Relaxed surfaces of In4Sb3As (I-42m)

Miller indices refer to the conventional cell with roughly a = 6.4 Å, c = 12.8 Å. A slab's termination, or an adsorbate's site, needn't be the most stable one. Unless it was free, the lattice is the bulk crystal's, which may come from another functional.

A (110) slab (2 As, 8 In and 6 Sb atoms), relaxed in r2SCAN+rVV10 with the first 8 atoms held:
16
Lattice="7.8482 0 0 -2.6066 7.4027 0 0 0 21.2484" pbc="T T F"
Sb 3.695 0.201 5.771
Sb 6.279 3.85 5.771
In 0.866 4.944 6.533
In 6.156 1.198 6.673
As 0 0 8.293
In 2.512 0.871 8.293
Sb 2.621 3.701 8.293
In 5.254 4.744 8.293
In 6.643 0.853 10.541
Sb -1.284 3.688 10.571
Sb 1.336 7.388 10.571
In 1.398 4.567 10.728
In 2.25 1.297 12.362
In 4.765 4.849 12.362
As 2.45 3.822 13.05
Sb 7.624 0.159 13.118

A (110) slab (2 As, 8 In and 6 Sb atoms), relaxed in r2SCAN+rVV10 with the first 8 atoms held:
16
Lattice="7.8482 0 0 -2.6066 7.4027 0 0 0 21.2484" pbc="T T F"
Sb 7.565 0.2 5.701
As 2.415 3.847 5.752
In 2.202 1.324 6.426
In 4.724 4.886 6.426
In 1.358 4.595 8.082
Sb 3.924 0 8.188
Sb -1.303 3.701 8.188
In 6.586 0.894 8.293
Sb 2.656 3.676 10.416
As -2.584 7.387 10.452
In 2.569 0.834 10.572
In 5.308 4.703 10.572
In 6.212 1.159 12.111
In 0.937 4.894 12.228
Sb 3.767 0.142 13.057
Sb 6.359 3.802 13.057

A (110) slab with H2O added as an adsorbate (2 As, 2 H, 8 In, 1 O and 6 Sb atoms), relaxed in r2SCAN+rVV10 with the first 8 atoms held:
19
Lattice="7.8482 0 0 -2.6066 7.4027 0 0 0 21.2484" pbc="T T F"
Sb 7.565 0.2 5.701
As 2.415 3.847 5.752
In 2.202 1.324 6.426
In 4.724 4.886 6.426
In 1.358 4.595 8.082
Sb 3.924 0 8.188
Sb -1.303 3.701 8.188
In 6.586 0.894 8.293
Sb 2.663 3.671 10.425
As -2.595 7.395 10.437
In 2.57 0.82 10.572
In 5.322 4.706 10.572
In 6.344 1.065 12.311
In 0.96 4.877 12.262
Sb 3.773 0.131 13.064
Sb 6.371 3.8 13.064
H 0.813 0.363 13.913
H 5.169 6.516 13.913
O 7.735 0.08 13.996

A (110) slab with H2O added as an adsorbate (2 As, 2 H, 8 In, 1 O and 6 Sb atoms), relaxed in r2SCAN+rVV10 with the first 8 atoms held:
19
Lattice="7.8482 0 0 -2.6066 7.4027 0 0 0 21.2484" pbc="T T F"
Sb 3.695 0.201 5.771
Sb 6.279 3.85 5.771
In 0.866 4.944 6.533
In 6.156 1.198 6.673
As 0 0 8.293
In 2.512 0.871 8.293
Sb 2.621 3.701 8.293
In 5.254 4.744 8.293
In 6.648 0.846 10.546
Sb 1.329 7.4 10.548
Sb -1.271 3.69 10.58
In 1.419 4.573 10.737
In 4.793 4.851 12.388
In 2.406 1.247 12.544
Sb 7.669 0.161 13.114
As 2.474 3.842 13.071
H 4.777 0.518 14.08
O 3.846 0.275 14.227
H 1.237 6.711 14.161
